Relaxed structures: Cmcm Hf3AlN(021) on I-43d Y2C3(110)

4 cells of Hf3AlN(021) on 3 of Y2C3(110), with [31-2] along [1-10]; the film is strained by +3.6% and +0.1% in the plane and −1.3% along its normal. The learned potential PET-MAD placed the film on the substrate, for up to three pairs of terminations. DFT then relaxed up to 6 Å on each side of the interface, with the rest of the substrate held and the rest of the film rigid, and the same atoms of each slab alone.

The strained slab of Cmcm Hf3AlN(021) alone (24 Al, 72 Hf and 24 N atoms), relaxed in r2SCAN+rVV10:
120
Lattice="-9.4923 6.7121 0 -2.3731 -13.4241 0 0 0 26.88" pbc="T T F"
Hf -2.773 -12.892 6.959
Hf -9.299 -4.502 6.959
Hf -6.333 -2.824 6.959
Hf -3.366 -1.146 6.959
Al -6.908 -8.804 7.167
Al -3.941 -7.126 7.167
Al -0.975 -5.448 7.167
Al -7.501 2.942 7.167
Hf -2.524 -9.834 7.501
Hf -9.5 -7.656 7.494
Hf -6.534 -5.978 7.494
Hf -3.567 -4.3 7.494
Hf -0.601 -2.622 7.494
Hf -9.05 -1.444 7.501
Hf -6.083 0.235 7.501
Hf -3.117 1.913 7.501
N -8.53 -5.884 8.471
N -5.564 -4.206 8.471
N -2.597 -2.528 8.471
N -9.123 5.862 8.471
Hf -4.997 -8.779 9.303
Hf -2.031 -7.101 9.303
Hf -8.556 1.289 9.303
Hf -5.59 2.967 9.303
Hf -10.533 -5.776 9.52
Hf -7.566 -4.098 9.52
Hf -4.6 -2.42 9.52
Hf -1.634 -0.742 9.52
Al -3.624 -11.34 9.584
Al -10.15 -2.95 9.584
Al -7.184 -1.272 9.584
Al -4.217 0.406 9.584
Hf -7.739 -7.325 10.039
Hf -4.772 -5.647 10.039
Hf -1.806 -3.969 10.039
Hf -8.332 4.421 10.039
N -6.716 -9.21 10.754
N -3.75 -7.532 10.754
N -10.276 0.858 10.754
N -7.31 2.536 10.754
Hf -2.727 -9.419 11.504
Hf -9.253 -1.029 11.504
Hf -6.287 0.649 11.504
Hf -3.32 2.328 11.504
Al -9.812 -7.095 11.954
Al -6.846 -5.417 11.954
Al -3.879 -3.739 11.954
Al -0.913 -2.061 11.954
Hf -2.915 -12.632 12.139
Hf -9.441 -4.242 12.139
Hf -6.475 -2.564 12.139
Hf -3.508 -0.886 12.139
Hf -5.454 -7.984 12.191
Hf -2.488 -6.306 12.191
Hf -9.014 2.084 12.191
Hf -6.047 3.762 12.191
N -1.96 -10.815 13.131
N -8.486 -2.424 13.131
N -5.519 -0.746 13.131
N -2.553 0.932 13.131
Hf -3.974 -10.675 14.124
Hf -7.957 -6.932 14.07
Hf -4.99 -5.254 14.07
Hf -2.024 -3.576 14.07
Hf -10.5 -2.285 14.124
Hf -7.534 -0.607 14.124
Hf -4.567 1.071 14.124
Hf -8.55 4.814 14.07
Al -6.557 -9.51 14.329
Al -3.591 -7.832 14.329
Al -10.117 0.558 14.329
Al -7.15 2.236 14.329
Hf -10.687 -5.494 14.746
Hf -7.721 -3.816 14.746
Hf -4.754 -2.138 14.746
Hf -1.788 -0.46 14.746
N -9.675 -7.356 15.498
N -6.709 -5.678 15.498
N -3.742 -4 15.498
N -0.776 -2.322 15.498
Hf -5.684 -7.564 16.184
Hf -2.718 -5.886 16.184
Hf -9.244 2.504 16.184
Hf -6.278 4.182 16.184
Al -3.268 -11.953 16.669
Al -9.794 -3.563 16.669
Al -6.828 -1.885 16.669
Al -3.861 -0.207 16.669
Hf -5.863 -10.777 16.826
Hf -2.896 -9.099 16.826
Hf -9.422 -0.709 16.826
Hf -6.456 0.969 16.826
Hf -8.398 -6.167 16.921
Hf -5.432 -4.489 16.921
Hf -2.465 -2.811 16.921
Hf -8.992 5.579 16.921
N -4.943 -8.914 17.766
N -1.977 -7.236 17.766
N -8.503 1.155 17.766
N -5.536 2.833 17.766
Hf -6.943 -8.815 18.761
Hf -3.977 -7.137 18.761
Hf -1.011 -5.459 18.761
Hf -7.537 2.931 18.761
Hf -10.923 -5.003 19.007
Hf -7.957 -3.325 19.007
Hf -4.991 -1.647 19.007
Hf -2.024 0.031 19.007
Al -9.54 -7.659 19.155
Al -6.573 -5.981 19.155
Al -3.607 -4.302 19.155
Al -0.641 -2.624 19.155
Hf -4.191 -10.262 19.41
Hf -10.717 -1.872 19.41
Hf -7.75 -0.194 19.41
Hf -4.784 1.484 19.41
N -3.242 -11.972 19.917
N -9.768 -3.582 19.917
N -6.802 -1.904 19.917
N -3.835 -0.226 19.917

The interface (24 Al, 72 C, 72 Hf, 24 N and 48 Y atoms), relaxed in r2SCAN+rVV10:
240
Lattice="-9.4923 6.7121 0 -2.3731 -13.4241 0 0 0 40.32" pbc="T T F"
C -9.697 -7.373 7.118
C -2.577 -7.373 7.118
C -4.95 -0.661 7.118
Y -7.822 -5.93 7.245
Y -10.195 0.782 7.245
Y -3.076 0.782 7.245
C -3.601 -7.949 7.568
C -5.974 -1.237 7.568
C -8.348 5.475 7.568
C -3.159 -12.519 8.098
C -5.532 -5.807 8.098
C -7.905 0.905 8.098
C -2.931 -11.27 8.223
C -5.304 -4.558 8.223
C -7.677 2.155 8.223
C -8.777 -4.095 8.304
C -1.658 -4.095 8.304
C -4.031 2.617 8.304
Y -5.65 -8.196 8.845
Y -8.023 -1.484 8.845
Y -0.904 -1.483 8.845
Y -2.166 -9.117 9.336
Y -4.54 -2.404 9.336
Y -6.913 4.308 9.336
C -7.863 -6.9 9.38
Y -10.459 -5.781 9.374
Y -3.34 -5.781 9.374
C -9.214 -3.603 9.429
C -2.095 -3.603 9.429
C -10.236 -0.188 9.38
C -3.117 -0.188 9.38
Y -5.713 0.931 9.374
C -4.468 3.109 9.429
Y -4.542 -11.358 10.174
Y -6.915 -4.646 10.174
Y -9.289 2.066 10.174
C -7.405 -7.402 10.54
C -9.778 -0.69 10.54
C -2.659 -0.69 10.54
C -3.818 -7.75 10.684
C -6.191 -1.037 10.684
C -8.564 5.675 10.684
C -4.417 -8.964 10.82
C -6.79 -2.252 10.82
C -9.163 4.46 10.82
C -2.069 -10.965 11.114
C -4.442 -4.253 11.114
C -6.815 2.459 11.114
Y -6.914 -9.69 11.763
Y -9.287 -2.978 11.763
Y -2.168 -2.978 11.763
C -10.907 -4.893 12.073
C -3.788 -4.893 12.073
C -6.161 1.819 12.073
Y -9.021 -6.712 12.34
Y -5.461 -6.712 12.34
Y -1.901 -6.712 12.34
Y -7.834 0 12.34
Y -4.275 0 12.34
Y -0.715 0 12.34
C -7.328 -4.887 12.595
C -9.701 1.825 12.595
C -2.582 1.825 12.595
Y -3.314 -9.722 12.911
Y -5.728 -3.006 12.92
Y -8.065 3.71 12.9
C -3.381 2.36 13.536
C -0.989 -4.394 13.585
C -8.044 -4.263 13.553
C -8.166 -8.853 13.699
C -7.264 -7.867 13.721
C -10.548 -2.138 13.737
C -3.516 -2.15 13.66
C -2.744 -1.101 14.011
C -9.839 -1.043 14.005
C -8.594 5.974 13.976
C -3.745 -7.315 14.091
C -6.401 -0.896 14.074
Y -10.49 -4.73 14.608
Y -3.292 -4.686 14.738
Y -5.751 1.973 14.69
C -11.657 -6.833 15
Y -5.681 -9.071 15.143
C -4.489 -6.834 15.095
Y -0.822 -2.342 15.082
C -6.981 -0.114 15.056
Y -2.187 1.019 15.127
Y -6.951 -5.727 15.179
Y -8.137 -2.345 15.299
Y -9.279 1.047 15.335
C -3.365 -10.184 15.517
C -8.072 3.177 15.531
Y -9.283 -8.034 15.733
Y -4.688 -1.301 15.679
Y -2.107 -7.974 15.95
C -5.57 -3.928 15.871
C -2.467 -10.56 16.459
C -7.092 2.922 16.474
C -9.196 -5.617 16.603
C -8.52 -4.488 16.561
C -4.293 0.967 16.569
C -3.825 2.195 16.648
C -4.541 -3.562 16.675
C -7.096 -7.885 16.905
C -2.241 -5.433 17.091
C -1.209 -4.57 17.196
C -9.391 -1.159 17.322
Y -11.59 -6.378 17.376
C -6.027 -8.21 17.555
Y -4.523 -6.082 17.576
Y -6.919 0.246 17.711
Y -10.096 -3.53 17.944
C -8.337 -1.725 17.947
Y -8.873 3.473 17.944
Y -4.396 -9.979 17.967
Y -2.829 -2.775 17.992
Y -6.645 -3.39 18.119
Y -5.403 3.329 18.064
C -1.281 -0.872 19.139
C -9.337 5.62 19.326
Hf -1.55 -5.692 19.497
Hf -8.764 -1.415 20.305
Hf -2.682 -12.572 20.425
Hf -2.203 -9.357 20.386
Al -6.555 -5.391 20.386
Al -5.735 -1.508 20.369
Al -5.256 1.397 20.437
Al -6.949 -8.314 20.468
Hf -0.912 -2.65 20.525
Hf -7.581 5.352 20.528
Hf -3.042 -0.488 20.628
Hf -8.132 1.91 20.727
Hf -4.389 -7.163 20.824
Hf -3.926 -3.881 20.826
Hf -9.339 -4.639 20.866
Hf -5.101 -10.499 21.008
N -3.082 -5.677 21.735
N -3.71 -9.003 21.895
N -2.574 -2.341 21.861
N -1.947 1.021 21.853
Hf -6.929 -3.333 22.544
Hf -5.723 3.369 22.604
Hf -7.563 -6.682 22.689
Hf -6.381 0.05 22.688
Hf -2.326 -7.463 22.811
Al -10.45 -6.339 22.838
Hf -1.723 -4.292 22.804
Al -9.777 -2.703 22.814
Al -9.217 0.341 22.81
Al -8.616 3.845 22.826
Hf -2.861 -10.874 22.905
Hf -1.191 -0.834 22.934
Hf -5.274 -8.736 23.438
Hf -4.713 -5.432 23.398
Hf -4.118 -2.07 23.36
Hf -3.507 1.274 23.412
N -7.425 -8.453 24.091
N -6.817 -5.056 24.07
N -6.245 -1.746 24.075
N -5.636 1.638 24.083
Hf -9.521 -8.127 24.849
Hf -8.965 -4.721 24.765
Hf -7.766 1.961 24.805
Hf -8.308 -1.393 24.875
Al -4.36 -10.652 25.301
Al -3.755 -7.287 25.297
Al -3.171 -3.94 25.271
Al -2.599 -0.609 25.306
Hf -2.396 -12.71 25.463
Hf -1.803 -9.354 25.463
Hf -6.659 -6.842 25.516
Hf -1.209 -5.998 25.463
Hf -6.066 -3.486 25.516
Hf -0.616 -2.642 25.463
Hf -5.473 -0.13 25.516
Hf -4.88 3.226 25.516
N -10.493 -4.491 26.456
N -9.899 -1.135 26.456
N -9.306 2.221 26.456
N -8.713 5.577 26.456
Hf -4.833 -8.85 27.394
Hf -9.69 -6.344 27.448
Hf -4.24 -5.494 27.394
Hf -9.097 -2.988 27.448
Hf -3.646 -2.139 27.394
Hf -8.503 0.368 27.448
Hf -3.053 1.218 27.394
Hf -7.91 3.724 27.448
Al -7.731 -8.391 27.653
Al -7.137 -5.035 27.653
Al -6.544 -1.679 27.653
Al -5.951 1.677 27.653
Hf -2.568 -10.946 28.071
Hf -1.974 -7.59 28.071
Hf -1.381 -4.234 28.071
Hf -0.788 -0.878 28.071
N -4.66 -10.612 28.823
N -4.067 -7.256 28.823
N -3.474 -3.9 28.823
N -2.881 -0.544 28.823
Hf -6.78 -10.275 29.509
Hf -6.186 -6.919 29.509
Hf -5.593 -3.563 29.509
Hf -5 -0.207 29.509
Al -11.13 -6.104 29.994
Al -10.537 -2.748 29.994
Al -9.943 0.608 29.994
Al -9.35 3.964 29.994
Hf -3.965 -9.012 30.245
Hf -9.157 -8.158 30.151
Hf -3.372 -5.656 30.245
Hf -8.563 -4.802 30.151
Hf -2.779 -2.3 30.245
Hf -7.97 -1.446 30.151
Hf -2.185 1.056 30.245
Hf -7.377 1.91 30.151
N -7.706 -6.67 31.091
N -7.113 -3.314 31.091
N -6.52 0.042 31.091
N -5.926 3.398 31.091
Hf -6.947 -8.523 32.086
Hf -6.353 -5.167 32.086
Hf -5.76 -1.811 32.086
Hf -5.167 1.545 32.086
Hf -2.026 -11.005 32.331
Hf -1.433 -7.649 32.331
Hf -0.839 -4.293 32.331
Hf -0.246 -0.937 32.331
Al -4.99 -10.585 32.48
Al -4.397 -7.229 32.48
Al -3.804 -3.873 32.48
Al -3.211 -0.517 32.48
Hf -9.228 -6.41 32.734
Hf -8.635 -3.054 32.734
Hf -8.041 0.302 32.734
Hf -7.448 3.658 32.734
N -11.157 -6.086 33.242
N -10.564 -2.73 33.242
N -9.97 0.626 33.242
N -9.377 3.982 33.242

The interface (24 Al, 72 C, 72 Hf, 24 N and 48 Y atoms), relaxed in r2SCAN+rVV10:
240
Lattice="-9.4923 6.7121 0 -2.3731 -13.4241 0 0 0 40.32" pbc="T T F"
C -9.697 -7.373 7.329
C -2.577 -7.373 7.329
C -4.95 -0.661 7.329
Y -7.822 -5.93 7.455
Y -10.195 0.782 7.455
Y -3.076 0.782 7.455
C -3.601 -7.949 7.779
C -5.974 -1.237 7.779
C -8.348 5.475 7.779
C -3.159 -12.519 8.309
C -5.532 -5.807 8.309
C -7.905 0.905 8.309
C -2.931 -11.27 8.434
C -5.304 -4.558 8.434
C -7.677 2.155 8.434
C -8.777 -4.095 8.515
C -1.658 -4.095 8.515
C -4.031 2.617 8.515
Y -5.65 -8.196 9.056
Y -8.023 -1.484 9.056
Y -0.904 -1.483 9.056
Y -2.166 -9.117 9.546
Y -4.54 -2.404 9.546
Y -6.913 4.308 9.546
C -7.863 -6.9 9.59
Y -10.459 -5.781 9.584
Y -3.34 -5.781 9.584
C -9.214 -3.603 9.639
C -2.095 -3.603 9.639
C -10.236 -0.188 9.59
C -3.117 -0.188 9.59
Y -5.713 0.931 9.584
C -4.468 3.109 9.639
Y -4.542 -11.358 10.384
Y -6.915 -4.646 10.384
Y -9.289 2.066 10.384
C -7.405 -7.402 10.751
C -9.778 -0.69 10.751
C -2.659 -0.69 10.751
C -3.818 -7.75 10.895
C -6.191 -1.037 10.895
C -8.564 5.675 10.895
C -4.417 -8.964 11.03
C -6.79 -2.252 11.03
C -9.163 4.46 11.03
C -2.069 -10.965 11.324
C -4.442 -4.253 11.324
C -6.815 2.459 11.324
Y -6.914 -9.69 11.973
Y -9.287 -2.978 11.973
Y -2.168 -2.978 11.973
C -10.907 -4.893 12.283
C -3.788 -4.893 12.283
C -6.161 1.819 12.283
Y -9.021 -6.712 12.55
Y -5.461 -6.712 12.55
Y -1.901 -6.712 12.55
Y -7.834 0 12.55
Y -4.275 0 12.55
Y -0.715 0 12.55
C -7.328 -4.887 12.806
C -9.701 1.825 12.806
C -2.582 1.825 12.806
Y -3.335 -9.738 13.138
Y -5.717 -3.035 13.113
Y -8.042 3.69 13.113
C -8.138 -4.411 13.773
C -0.899 -4.334 13.801
C -3.36 2.28 13.793
C -10.573 -2.131 13.874
C -9.62 -1.195 13.882
C -8.084 -8.938 14.034
C -3.407 -2.236 13.991
C -2.636 -1.149 14.042
C -7.369 -7.789 14.075
C -3.862 -7.397 14.184
C -6.145 -0.709 14.232
C -8.521 5.955 14.217
Y -3.396 -4.76 14.848
Y -10.47 -4.683 14.909
Y -5.702 2.022 14.937
C -11.709 -6.746 14.998
C -6.983 -0.065 15.051
C -4.494 -6.901 15.3
Y -0.851 -2.353 15.333
Y -5.684 -9.019 15.399
Y -8.041 -2.283 15.438
Y -6.897 -5.698 15.474
Y -2.072 0.909 15.501
Y -9.136 1.047 15.57
C -3.313 -10.295 15.744
Y -2.181 -7.987 15.832
C -5.925 -3.488 15.912
Y -9.201 -7.981 15.996
Y -4.566 -1.415 16.033
C -8.128 3.303 15.967
C -1.968 -5.503 16.728
C -4.908 -3.943 16.725
C -2.375 -10.315 16.751
C -9.068 -5.674 16.811
C -4.411 0.902 16.845
C -7.26 2.802 16.869
C -9.617 -1.078 16.991
C -1.232 -4.467 17.052
C -8.842 -4.436 17.146
C -2.287 -1.338 17.106
C -3.869 2.021 17.214
C -6.742 -7.888 17.305
C -1.196 -0.798 17.532
Y -4.421 -6.503 17.765
C -8.623 -0.799 17.791
Y -4.243 -10.313 18.194
Y -3.058 -3.586 18.198
Y -6.705 0.531 18.187
Y -11.274 -6.053 18.278
Y -6.783 -3.392 18.313
C -5.981 -8.238 18.365
Y -5.457 3.628 18.396
Y -9.247 3.806 18.38
Y -10.409 -2.728 18.518
N -3.846 -12.186 19.797
N -3.162 -8.947 19.792
N -2.868 -5.499 19.845
N -2.12 -2.369 19.997
Hf -5.335 -8.573 20.503
Al -8.866 -0.845 20.517
Hf -3.505 1.463 20.529
Al -10.168 -7.858 20.573
Hf -4.746 -5.151 20.683
Al -9.589 -4.575 20.709
Hf -4.102 -1.893 20.669
Al -8.375 2.07 20.672
Hf -2.424 -7.328 20.888
Hf -1.191 -0.655 20.86
Hf -2.925 -10.722 21.05
Hf -1.733 -4.119 21.066
Hf -7.568 -6.521 21.209
Hf -7.047 -3.111 21.384
Hf -6.325 0.224 21.363
Hf -5.821 3.53 21.379
N -6.754 -8.369 22.186
N -6.236 -5.006 22.238
N -5.596 -1.655 22.242
N -4.925 1.702 22.225
Hf -10.498 -6.076 22.996
Hf -9.904 -2.696 22.973
Hf -9.314 0.655 23.033
Hf -8.713 3.995 22.977
Hf -5.854 -10.237 23.153
Hf -5.329 -6.882 23.162
Hf -4.694 -3.517 23.206
Hf -4.079 -0.171 23.176
Al -3.896 -12.33 23.263
Al -3.301 -8.895 23.271
Al -2.753 -5.629 23.298
Al -2.119 -2.212 23.274
Hf -8.267 -8.122 23.81
Hf -7.709 -4.798 23.826
Hf -7.091 -1.414 23.848
Hf -6.485 1.931 23.843
N -9.826 -4.438 24.438
N -9.229 -1.097 24.445
N -8.617 2.269 24.444
N -8.038 5.614 24.433
Hf -2.411 -10.819 25.218
Hf -1.818 -7.463 25.218
Hf -1.224 -4.107 25.218
Hf -0.631 -0.751 25.218
Al -6.738 -6.663 25.634
Al -6.144 -3.307 25.634
Al -5.551 0.049 25.634
Al -4.958 3.405 25.634
Hf -4.778 -8.715 25.844
Hf -4.184 -5.359 25.844
Hf -3.591 -2.003 25.844
Hf -2.998 1.353 25.844
Hf -9.634 -6.203 25.896
Hf -9.041 -2.847 25.896
Hf -8.448 0.509 25.896
Hf -7.855 3.865 25.896
N -3.975 -10.564 26.837
N -3.382 -7.208 26.837
N -2.789 -3.852 26.837
N -2.196 -0.496 26.837
Hf -3.173 -12.417 27.829
Hf -2.58 -9.061 27.829
Hf -7.808 -8.212 27.775
Hf -1.986 -5.705 27.829
Hf -7.215 -4.856 27.775
Hf -1.393 -2.349 27.829
Hf -6.621 -1.5 27.775
Hf -6.028 1.856 27.775
Al -10.112 -4.396 28.034
Al -9.519 -1.04 28.034
Al -8.926 2.316 28.034
Al -8.333 5.672 28.034
Hf -5.538 -10.311 28.464
Hf -4.945 -6.954 28.464
Hf -4.352 -3.599 28.464
Hf -3.758 -0.242 28.464
N -7.059 -6.615 29.206
N -6.466 -3.259 29.206
N -5.872 0.097 29.206
N -5.279 3.453 29.206
Hf -9.173 -6.28 29.937
Hf -8.58 -2.924 29.937
Hf -7.987 0.432 29.937
Hf -7.393 3.788 29.937
Al -4.013 -8.825 30.372
Al -3.42 -5.468 30.372
Al -2.826 -2.112 30.372
Al -2.233 1.244 30.372
Hf -2.047 -10.876 30.467
Hf -1.454 -7.52 30.467
Hf -0.861 -4.164 30.467
Hf -0.267 -0.808 30.467
Hf -6.908 -8.38 30.644
Hf -6.315 -5.024 30.644
Hf -5.722 -1.668 30.644
Hf -5.129 1.688 30.644
N -10.779 -6.016 31.476
N -10.186 -2.66 31.476
N -9.593 0.697 31.476
N -8.999 4.053 31.476
Hf -5.062 -10.36 32.478
Hf -10.034 -7.865 32.523
Hf -4.468 -7.004 32.478
Hf -9.441 -4.509 32.523
Hf -3.875 -3.648 32.478
Hf -8.847 -1.153 32.523
Hf -3.282 -0.292 32.478
Hf -8.254 2.203 32.523
Al -7.45 -6.579 32.858
Al -6.856 -3.223 32.858
Al -6.263 0.133 32.858
Al -5.67 3.489 32.858
Hf -2.846 -12.46 33.014
Hf -2.253 -9.104 33.014
Hf -1.66 -5.748 33.014
Hf -1.066 -2.392 33.014

The strained slab of Cmcm Hf3AlN(021) alone (24 Al, 72 Hf and 24 N atoms), relaxed in r2SCAN+rVV10:
120
Lattice="-9.4923 6.7121 0 -2.3731 -13.4241 0 0 0 26.88" pbc="T T F"
N -3.795 -9.305 7.003
N -3.202 -5.948 7.003
N -2.609 -2.592 7.003
N -2.016 0.764 7.003
Hf -5.722 -8.98 7.511
Hf -5.128 -5.624 7.511
Hf -4.535 -2.268 7.511
Hf -3.942 1.088 7.511
Al -9.909 -4.823 7.737
Al -9.316 -1.465 7.737
Al -8.723 1.889 7.737
Al -8.129 5.247 7.737
Hf -3.406 -11.102 7.919
Hf -2.813 -7.745 7.919
Hf -2.22 -4.39 7.919
Hf -1.627 -1.033 7.919
Hf -8.003 -6.871 8.128
Hf -7.41 -3.515 8.128
Hf -6.816 -0.159 8.128
Hf -6.224 3.197 8.127
N -7.247 -8.725 9.092
N -6.654 -5.369 9.092
N -6.061 -2.013 9.092
N -5.467 1.343 9.092
Hf -10.989 -6.384 9.917
Hf -10.396 -3.028 9.916
Hf -9.803 0.328 9.917
Hf -9.209 3.684 9.916
Hf -5.792 -7.237 10.073
Hf -5.199 -3.881 10.073
Hf -4.606 -0.525 10.073
Hf -4.013 2.831 10.073
Al -3.836 -9.288 10.214
Al -3.243 -5.932 10.214
Al -2.65 -2.576 10.214
Al -2.056 0.78 10.214
Hf -8.782 -8.475 10.684
Hf -8.189 -5.119 10.684
Hf -7.596 -1.763 10.684
Hf -7.003 1.593 10.684
N -10.32 -4.778 11.366
N -9.727 -1.422 11.366
N -9.134 1.934 11.366
N -8.54 5.29 11.366
Hf -2.912 -11.159 12.127
Hf -2.319 -7.803 12.127
Hf -1.726 -4.447 12.127
Hf -1.133 -1.091 12.127
Al -7.239 -7.002 12.544
Al -6.646 -3.646 12.544
Al -6.053 -0.29 12.544
Al -5.459 3.066 12.544
Hf -5.279 -9.054 12.753
Hf -10.136 -6.542 12.805
Hf -4.686 -5.698 12.753
Hf -9.542 -3.186 12.805
Hf -4.092 -2.342 12.753
Hf -8.949 0.17 12.805
Hf -3.499 1.014 12.753
Hf -8.356 3.526 12.805
N -4.477 -10.904 13.746
N -3.884 -7.548 13.746
N -3.29 -4.192 13.746
N -2.697 -0.836 13.746
Hf -3.081 -9.4 14.738
Hf -8.309 -8.551 14.684
Hf -2.488 -6.044 14.738
Hf -7.716 -5.195 14.684
Hf -1.894 -2.688 14.738
Hf -7.123 -1.839 14.684
Hf -1.301 0.668 14.738
Hf -6.53 1.517 14.684
Al -10.614 -4.735 14.943
Al -10.021 -1.379 14.943
Al -9.427 1.977 14.943
Al -8.834 5.333 14.943
Hf -6.04 -10.65 15.373
Hf -5.446 -7.294 15.373
Hf -4.853 -3.938 15.373
Hf -4.26 -0.582 15.373
N -7.56 -6.955 16.116
N -6.967 -3.599 16.116
N -6.374 -0.243 16.116
N -5.78 3.113 16.116
Hf -9.674 -6.62 16.846
Hf -9.081 -3.263 16.846
Hf -8.488 0.093 16.846
Hf -7.895 3.449 16.846
Al -4.514 -9.164 17.281
Al -3.921 -5.808 17.281
Al -3.328 -2.452 17.281
Al -2.734 0.904 17.281
Hf -2.548 -11.215 17.376
Hf -1.955 -7.859 17.376
Hf -1.362 -4.503 17.376
Hf -0.768 -1.147 17.376
Hf -7.41 -8.72 17.553
Hf -6.816 -5.363 17.553
Hf -6.223 -2.007 17.553
Hf -5.63 1.349 17.553
N -11.28 -6.355 18.385
N -10.687 -2.999 18.385
N -10.094 0.357 18.385
N -9.501 3.713 18.385
Hf -5.563 -10.699 19.387
Hf -4.97 -7.343 19.387
Hf -9.942 -4.848 19.432
Hf -4.376 -3.987 19.387
Hf -9.349 -1.492 19.432
Hf -3.783 -0.631 19.387
Hf -8.755 1.864 19.432
Hf -8.162 5.22 19.432
Al -7.951 -6.918 19.767
Al -7.358 -3.562 19.767
Al -6.764 -0.206 19.767
Al -6.171 3.15 19.767
Hf -2.754 -9.443 19.924
Hf -2.161 -6.087 19.924
Hf -1.568 -2.731 19.924
Hf -0.974 0.625 19.924
